Relaxed structures: amorphous Hf58Ba29Ta13 oxide

A learned potential made each cell by melting and quenching, and DFT then relaxed it at 0 K.

A cell of the glass, with its volume free (Ba11Hf21O63Ta4), relaxed in r2SCAN+rVV10:
99
Lattice="11.6154 0 0 0 11.6154 0 0 0 11.6154" pbc="T T T"
O 8.258 8.991 0.403
O 6.863 11.433 0.412
O 4.874 1.763 0.455
O 10.445 6.051 0.822
O 9.865 0.826 1.017
O 3.964 7.437 0.961
Hf 9.895 8.083 1.029
O 7.455 2.636 1.199
O 11.149 9.742 1.179
Hf 4.856 11.551 1.246
Ba 1.643 6.382 1.748
O 6.565 6.839 1.737
Hf 11.606 0.142 1.841
O 3.013 0.202 1.989
Ba 9.934 3.369 1.987
O 0.895 1.922 2.111
O 5.279 4.242 2.416
O 4.688 9.655 2.391
Ta 5.187 7.718 2.484
Ba 8.178 10.804 2.622
O 5.875 0.544 2.887
Hf 6.402 2.675 2.87
O 9.564 8.214 2.977
O 2.43 3.85 3.32
O 1.913 8.36 3.395
Hf 2.851 10.115 3.356
O 1.01 10.988 3.419
Hf 2.423 1.7 3.456
O 4.211 6.533 3.65
O 10.308 0.652 3.662
O 8.011 3.696 3.687
O 6.489 8.295 3.913
O 4.379 2.378 4.036
Hf 4.321 4.495 4.205
O 0.891 6.186 4.292
O 10.89 3.441 4.4
Ba 8.299 6.464 4.468
O 3.274 0.056 4.621
O 6.944 1.567 4.861
Hf 1.108 4.332 4.9
Ba 11.198 9.007 4.926
O 3.765 9.068 4.909
O 1.312 2.128 5.046
Hf 5.133 0.71 5.095
Ta 10.958 1.607 5.124
Hf 2.58 7.293 5.117
O 5.998 4.301 5.229
Hf 7.74 3.218 5.644
O 2.94 5.196 5.636
Hf 5.664 8.704 5.641
O 5.921 10.634 5.898
O 9.413 1.903 6.149
O 0.159 0.189 6.277
O 10.134 6.901 6.409
O 1.536 8.224 6.399
O 0.434 4.314 6.787
O 8.62 4.632 6.835
O 4.543 1.254 6.9
O 4.441 7.521 6.851
O 7.018 7.959 6.884
O 9.778 10.301 7.207
Ba 2.943 10.357 7.192
Hf 10.51 5.313 7.443
O 6.801 2.847 7.496
Ba 7.623 0.092 7.684
Ta 11.146 11.31 8.044
Ba 2.426 5.4 8.338
Hf 5.063 2.283 8.524
Hf 5.705 7.709 8.507
Ba 9.316 8.194 8.58
Hf 7.65 4.315 8.695
O 11.149 1.429 8.76
O 0.91 10.273 8.792
O 6.661 5.956 8.878
O 11.589 6.073 8.937
O 4.249 9.185 9.038
O 7.083 9.469 9.011
O 3.5 3.184 9.204
O 9.435 4.849 9.352
O 5.74 0.772 9.557
O 3.937 6.754 9.799
O 10.218 10.849 9.85
O 8.466 1.576 10.015
O 6.36 3.401 10.005
Hf 10.31 1.264 10.657
Hf 11.122 5.184 10.708
O 5.908 7.879 10.714
O 10.801 8.151 10.748
Ta 3.813 8.411 10.746
Hf 0.249 9.829 10.795
Hf 6.742 9.668 10.914
Hf 6.788 1.702 11.134
O 10.905 3.171 11.077
O 2.018 8.879 11.11
O 1.392 4.983 11.168
Ba 2.165 2.456 11.303
O 4.735 10.057 11.446
O 0.569 0.219 11.451
Ba 5.451 5.314 11.527

A cell of the glass, with its volume free (Ba10Hf20O65Ta6), relaxed in r2SCAN+rVV10:
101
Lattice="11.4998 0 0 0 11.4998 0 0 0 11.4998" pbc="T T T"
O 7.247 0.729 0.025
Ba 2.672 3.207 0.125
O 0.054 3.399 0.104
O 10.102 0.72 0.194
O 9.021 6.794 0.443
O 8.92 2.742 0.52
O 6.7 8.601 0.587
O 1.026 0.833 0.724
O 2.628 5.668 0.673
O 3.167 8.169 0.753
O 5.113 10.729 1.106
Hf 5.389 1.192 1.223
Ta 7.729 4.275 1.177
Ta 11.239 2.073 1.317
O 6.471 5.707 1.442
Hf 1.32 7.178 1.412
Hf 8.361 1.028 1.725
O 6.668 2.807 1.826
O 11.052 8.277 1.794
O 8.629 10.525 1.753
O 3.671 1.669 2.079
O 0.133 5.729 2.085
Ba 2.76 10.42 2.095
Hf 6.73 9.833 2.204
Hf 9.89 6.663 2.262
O 9.085 4.705 2.383
O 6.675 0.463 2.71
O 1.037 2.676 2.695
O 9.974 1.621 2.817
O 8.023 7.779 2.979
Ba 4.618 6.606 3.15
O 2.045 7.91 3.215
O 4.006 4.077 3.308
O 5.313 9.248 3.473
Ba 10.268 10.184 3.649
Ta 2.721 2.842 3.703
O 7.093 5.319 4.409
O 9.836 6.466 4.425
O 7.681 10.086 4.376
Ba 10.651 3.847 4.622
Ba 5.985 2.888 4.747
Ta 7.914 6.913 4.65
O 3.509 1.565 4.795
O 1.916 10.428 5.01
O 1.895 3.886 5.076
Hf 1.803 8.265 5.145
Ta 6.06 9.741 5.262
O 6.352 7.745 5.488
O 5.621 0.099 5.591
O 11.321 8.869 5.62
O 4.082 9.45 5.721
O 10.577 0.149 5.779
O 0.835 6.42 5.776
O 3.286 7.09 5.876
O 8.215 2.929 6.14
Hf 3.649 11.457 6.198
O 8.743 7.763 6.343
Hf 2.403 5.307 6.578
Hf 10.635 7.104 6.613
Hf 0.565 10.75 6.555
O 4.286 4.573 6.651
Ba 8.349 0.362 6.838
O 1.84 0.856 6.873
O 9.86 5.28 7.18
O 6.766 9.708 7.168
O 1.692 8.792 7.281
O 7 5.766 7.525
O 4.284 1.584 7.57
Hf 8.266 4.144 7.626
Hf 3.675 8.491 7.554
Hf 7.21 7.81 7.684
O 1.324 4.043 7.763
O 3.957 10.487 7.968
Hf 2.319 2.411 8.086
O 5.287 7.486 8.129
Hf 5.04 5.371 8.335
O 3.057 6.21 8.475
O 10.958 7.668 8.505
O 6.338 3.7 8.627
O 0.427 10.608 8.556
O 6.93 1.152 8.982
Ta 5.302 2.174 9.037
O 9.166 3.127 9.073
O 3.826 3.539 9.222
O 9.731 0.243 9.316
Hf 1.007 8.743 9.324
O 1.463 1.63 9.623
O 7.685 7.912 9.6
O 3.05 8.651 9.574
Ba 10.651 5.269 10.054
Ba 5.52 10.166 10.073
Hf 8.625 1.595 10.229
Hf 0.13 0.232 10.257
O 5.161 6.193 10.384
Hf 3.242 6.897 10.7
O 1.059 7.197 10.75
O 4.779 1.545 10.766
O 7.752 4.841 10.855
O 0.515 9.907 10.934
Hf 6.999 6.782 11.233
Ba 9.454 9.244 11.201

A cell of the glass, with its volume free (Ba10Hf21O62Ta4), relaxed in r2SCAN+rVV10:
97
Lattice="11.2535 0 0 0 11.2535 0 0 0 11.2535" pbc="T T T"
Ba 5.631 10.717 0.008
Hf 2.633 7.205 0.1
O 5.409 4.509 0.267
Hf 8.242 8 0.568
O 7.766 5.941 0.73
O 10.562 7.134 0.695
Ba 1.504 10.908 0.704
Ba 3.189 3.191 0.808
Hf 9.31 11.113 0.933
O 1.681 5.521 0.96
Hf 11.007 5.262 1.333
O 5.457 1.797 1.42
O 0.305 3.129 1.356
O 1.555 8.413 1.367
O 3.973 6.774 1.471
O 7.811 9.883 1.476
Hf 5.774 5.976 1.622
O 3.52 0.072 1.846
Ba 7.503 3.029 1.799
O 6.459 7.846 1.952
O 9.462 1.24 2.466
Hf 11.136 8.233 2.482
O 10.652 10.223 2.506
O 9.017 7.885 2.677
O 9.63 4.377 2.828
Hf 4.814 0.93 3.063
O 5.752 4.672 3.104
O 5.83 10.493 3.131
O 11.097 6.292 3.156
Hf 10.773 2.703 3.259
Hf 7.201 9.058 3.404
Ba 3.472 9.176 3.399
O 0.786 0.982 3.631
O 3.543 2.873 3.589
Ba 2.226 5.691 3.864
Hf 9.145 6.21 4.108
O 1.107 8.393 4.155
Ta 10.213 11.232 4.222
O 4.338 6.912 4.325
O 0.931 3.531 4.413
O 8.564 10.276 4.393
O 6.108 1.998 4.455
O 7.304 7.103 4.483
O 3.533 0.337 4.728
Hf 5.099 3.587 4.742
Hf 2.209 1.839 4.884
O 9.925 1.698 4.951
O 10.003 7.417 5.419
O 5.916 9.015 5.355
O 8.719 4.844 5.508
Ta 5.596 7.14 5.636
O 11.011 10.29 5.656
O 5.863 5.088 5.873
Hf 0.452 8.253 6.085
O 3.867 2.748 6.288
O 1.281 6.442 6.36
Ba 5.443 0.314 6.677
O 1.352 1.866 6.711
Ba 10.969 4.083 6.787
Ba 8.397 9.067 6.855
Hf 7.517 4.997 7.113
O 4.309 6.9 7.143
O 6.886 7.105 7.308
O 2.193 8.687 7.421
O 8.137 0.246 7.901
O 7.119 3.16 7.863
O 2.156 4.508 7.932
O 10.657 8.597 7.904
Ba 11.084 0.227 8.017
Hf 2.498 6.445 8.003
Hf 2.744 2.608 8.09
O 9.161 5.208 8.207
O 3.081 0.311 8.434
O 4.818 9.308 8.458
O 9.79 2.343 8.934
Ta 2.917 9.746 8.858
Hf 5.584 7.434 8.96
Ta 7.922 1.634 9.117
O 6.549 5.459 9.134
O 6.017 1.529 9.43
O 3.942 3.173 9.555
O 1.054 9.819 9.607
O 1.372 2.359 9.657
O 3.859 6.643 9.701
O 1.28 6.992 9.657
Hf 5.826 3.631 9.76
Hf 10.894 8.212 9.848
O 9.032 7.305 9.929
Hf 8.518 5.347 10.081
O 7.775 3.39 10.451
O 6.619 8.201 10.469
Hf 10.968 2.672 10.562
O 3.321 9.165 10.667
O 8.1 0.717 10.822
O 10.248 4.595 10.818
O 10.726 0.842 11.123
O 9.859 9.439 11.149

A cell of the glass, with its volume free (Ba11Hf21O63Ta4), relaxed in r2SCAN+rVV10:
99
Lattice="11.492 0 0 0 11.492 0 0 0 11.492" pbc="T T T"
O 5.566 10.672 0.031
Ba 5.851 7.908 0.118
O 2.82 7.802 0.367
O 10.207 4.541 0.534
O 0.83 2.381 0.772
Ta 0.032 0.671 0.965
O 7.406 0.702 0.968
Ba 3.261 2.975 0.974
O 1.502 11.072 1.324
O 7.761 5.492 1.393
O 1.044 6.282 1.392
O 3.898 0.402 1.743
Ba 8.662 2.751 1.692
O 9.716 9.027 1.74
Hf 5.838 11.363 2.01
O 4.804 7.443 2.227
Hf 2.713 6.983 2.425
O 10.497 0.657 2.494
Ba 10.309 6.232 2.516
O 6.701 9.588 2.543
O 3.293 5.082 2.604
Ba 5.828 5.026 3.045
O 2.163 9.021 2.951
O 6.151 1.629 3.109
Hf 2.634 11.005 3.119
O 1.621 1.263 3.61
O 10.828 3.543 3.719
Hf 5.396 8.601 3.691
O 4.586 10.496 3.806
O 1.131 6.739 3.936
Hf 11.243 1.543 4.234
O 8.977 1.862 4.271
O 3.705 7.573 4.427
O 9.045 5.469 4.484
Ba 1.818 4.33 4.731
O 6.422 7.19 4.724
Ba 9.333 9.695 4.747
Hf 7.044 1.717 4.82
Hf 1.751 8.335 4.97
O 7.131 3.744 5.137
O 2.209 10.382 5.16
Hf 9.44 3.616 5.287
O 4.299 4.73 5.417
O 10.969 11.474 5.416
O 7.337 11.294 5.696
Hf 7.876 6.197 5.917
O 11.179 2.727 6.065
Hf 4.479 6.647 6.147
O 0.142 8.906 6.095
O 5.626 1.814 6.263
O 2.397 7.236 6.517
O 8.716 7.765 6.647
Ba 4.295 11.171 6.577
Hf 5.483 3.751 6.744
O 1.999 1.094 6.774
O 8.517 2.113 6.829
Hf 0.884 10.792 6.75
O 6.228 5.777 6.941
O 4.844 8.518 6.918
O 9.092 4.787 6.998
Ta 7.773 0.437 7.478
O 1.461 4.343 7.493
Ba 11.176 6.628 7.647
Hf 0.873 2.368 7.788
O 9.158 10.793 7.861
O 2.266 9.856 8.028
O 3.975 6.145 8.096
O 6.824 3.576 8.217
Hf 3.276 8.139 8.322
O 0.166 0.272 8.414
O 4.294 3.567 8.361
Ba 6.987 8.462 8.51
O 6.336 11.243 8.55
Hf 8.779 3.469 8.621
O 10.587 2.495 8.94
Hf 2.745 4.772 9.079
O 8.239 1.366 9.275
O 1.87 6.935 9.271
O 9.942 4.943 9.531
Hf 10.06 0.377 9.589
O 1.682 2.811 9.617
O 4.481 8.8 9.685
Hf 5.782 3.986 9.914
O 6.7 5.873 10.104
O 7.866 3.632 10.545
O 8.587 10.449 10.522
Hf 6.764 0.511 10.617
O 1.232 5.042 10.645
O 5.549 2.102 10.723
Hf 11.328 3.535 10.708
O 4.057 4.695 10.715
Ba 3.102 10.721 10.729
O 8.679 7.658 10.88
O 11.313 8.091 10.86
Hf 8.491 5.525 11.054
O 11.051 10.755 11.075
O 10.216 1.641 11.239
Ta 1.309 6.958 11.16
Ta 9.743 9.145 11.439

A cell of the glass, with its volume free (Ba10Hf20O65Ta6), relaxed in r2SCAN+rVV10:
101
Lattice="11.3908 0 0 0 11.3908 0 0 0 11.3908" pbc="T T T"
Ta 4.86 2.025 0.134
O 8.888 1.973 0.131
O 5.078 5.933 0.113
Hf 4.719 7.977 0.182
O 0.006 10.816 0.186
Hf 2.082 10.846 0.187
O 0.26 1.889 0.418
Hf 3.379 4.926 0.352
O 9.117 7.84 0.458
O 8.273 4.788 0.9
Hf 10.855 9.024 0.924
O 5.791 0.816 1.141
O 6.439 8.608 1.246
O 9.125 10.517 1.31
O 11.282 4.177 1.419
O 1.493 9.196 1.361
Hf 10.146 1.012 1.501
O 4.308 3.308 1.483
Hf 10.01 5.664 1.628
O 0.107 7.066 1.683
Hf 2.167 7.284 1.94
O 4.12 7.891 2.132
O 2.601 5.336 2.228
Ba 6.315 5.833 2.241
Hf 8.106 8.989 2.166
O 2.45 11.296 2.218
Ba 4.794 10.406 2.708
O 8.619 7.126 2.848
Ba 1.825 2.48 2.873
O 9.321 2.11 3.004
O 10.686 9.315 2.955
O 0.015 0.478 3.093
Ba 6.696 2.265 3.062
Hf 1.078 10.176 3.292
O 9.907 5.015 3.512
O 1.933 8.188 3.826
O 7.321 9.875 3.794
O 4.548 1.4 4.424
O 7.536 4.514 4.429
O 6.677 7.151 4.639
Hf 9.388 3.322 4.73
Hf 8.608 6.249 4.739
Ba 0.755 5.694 4.811
O 11.34 2.918 5.113
O 7.955 1.68 5.185
O 4.616 9.37 5.177
Ba 9.764 11.211 5.153
Hf 6.549 8.903 5.433
O 1.518 10.25 5.353
O 2.642 2.895 5.539
O 10.143 7.65 5.458
Hf 2.866 8.58 5.614
O 9.88 5.095 5.829
Ba 5.044 5.463 5.835
O 2.816 6.692 6.126
Ta 4.246 1.797 6.201
O 8.229 9.361 6.444
O 5.691 3.098 6.656
O 5.77 0.619 6.849
Hf 1.034 2.755 6.812
O 8.974 3.123 6.852
O 0.208 0.909 7.025
Ta 7.447 1.773 7.049
O 8.16 6.537 6.952
Ta 9.617 8.254 7.139
O 5.918 7.964 7.202
O 3.005 0.654 7.291
Hf 1.353 10.677 7.423
O 0.344 4.519 7.464
O 10.946 9.575 7.504
O 2.626 9.096 7.561
O 8.444 0.404 7.676
Hf 9.707 4.798 7.798
O 3.556 3.023 7.86
O 10.498 6.783 8.247
O 5.654 5.423 8.413
Ta 6.828 6.953 8.548
Ba 4.964 10.221 8.649
O 7.291 2.835 8.741
Hf 5.338 3.458 8.865
Ba 1.724 6.732 8.851
O 8.463 8.225 8.937
O 1.03 2.519 9.085
Hf 2.79 1.7 9.292
Ba 10.281 0.681 9.425
O 8.246 5.655 9.421
O 1.81 11.194 9.433
O 9.92 3.483 9.478
O 4.937 1.366 9.583
O 5.902 7.972 9.843
Ta 9.69 7.165 10.132
O 3.8 3.487 10.276
O 11.195 8.274 10.334
O 1.704 4.796 10.642
Hf 8.199 3.616 10.663
Hf 0.136 3.674 10.85
O 10.464 5.596 10.835
O 6.217 3.299 10.91
O 3.76 9.75 11.136
O 3.025 1.27 11.347
O 2.822 7.04 11.382

A cell of the glass, with its volume free (Ba10Hf21O62Ta4), relaxed in r2SCAN+rVV10:
97
Lattice="11.4137 0 0 0 11.4137 0 0 0 11.4137" pbc="T T T"
O 0.064 10.368 0.218
O 9.01 4.019 0.391
Ba 4.6 4.372 0.74
O 8.275 6.603 0.675
O 9.177 0.599 0.805
Hf 8.132 2.247 0.758
Hf 5.168 8.163 0.785
Ba 9.082 9.302 0.8
O 11.085 6.245 0.948
O 1.963 4.405 1.003
O 3.356 0.222 1.068
O 6.25 2.289 1.392
Hf 5.307 0.389 1.622
Ba 1.596 9.601 1.844
Ta 9.425 5.659 1.887
O 0.152 1.847 2.205
Ta 1.121 5.581 2.157
O 5.291 6.715 2.237
O 2.208 7.076 2.18
O 5.295 9.748 2.171
Hf 10.021 0.781 2.692
O 8.543 2.279 2.796
O 10.679 4.399 2.764
O 6.918 0.248 2.969
O 4.648 1.541 3.18
O 8.003 5.437 3.206
O 10.045 7.049 3.168
O 8.194 9.111 3.331
O 10.562 10.307 3.322
O 5.522 4.082 3.483
Hf 6.614 2.326 3.663
Hf 6.203 5.877 3.785
O 1.4 4.919 3.915
Hf 6.499 9.926 3.888
Hf 0.345 2.992 4.015
O 1.98 10.966 3.958
O 2.187 2.498 4.443
Hf 9.826 8.621 4.401
Hf 3.325 0.893 4.475
O 10.668 1.218 4.541
O 5.888 7.919 4.55
Ba 3.244 8.322 4.487
O 0.57 8.575 4.724
O 4.659 10.592 4.775
O 7.587 3.31 5.188
Hf 0.347 10.878 5.18
O 6.296 1.226 5.457
Ba 9.408 5.261 5.741
O 8.449 7.762 5.847
O 7.029 9.923 5.905
O 11.23 3.457 5.979
O 6.204 5.913 5.973
O 10.368 9.733 6.148
O 0.836 0.983 6.403
O 3.725 0.992 6.446
Ta 6.62 7.887 6.375
Ba 2.252 4.563 6.483
O 2.462 7.213 6.538
Hf 5.312 11.01 6.695
Ta 7.365 2.28 6.768
Hf 0.786 8.175 6.796
O 1.752 10.157 6.753
O 9.069 1.574 7.07
O 11.16 6.558 7.115
O 5.112 8.969 7.056
Hf 11.022 2.149 7.594
O 7.973 4.007 7.668
Hf 2.25 0.511 7.78
O 5.73 2.922 7.837
O 6.709 0.587 7.886
Hf 5.948 4.997 7.931
Ba 8.731 10.414 7.953
O 4.097 5.3 8.17
O 6.653 7.097 8.238
O 1.535 2.329 8.376
O 4.35 11.264 8.609
O 10.929 0.312 8.711
Ba 3.698 7.76 8.816
O 1.093 8.506 8.867
O 10.474 3.432 9.126
Hf 5.702 1.551 9.457
O 8.895 5.977 9.543
Hf 8.633 4.03 9.629
Ba 11.281 6.398 9.696
Hf 0.107 10.089 9.722
O 1.949 11.228 9.72
O 9.861 9.008 9.752
O 6.608 4.829 9.872
O 7.509 2.286 10.175
O 3.992 1.947 10.319
Hf 7.183 6.8 10.303
Hf 3.715 11.054 10.605
O 5.159 6.648 10.891
O 5.749 0.1 11.041
Ba 1.092 2.132 11.1
O 6.777 8.632 11.149
O 3.683 9.129 11.204
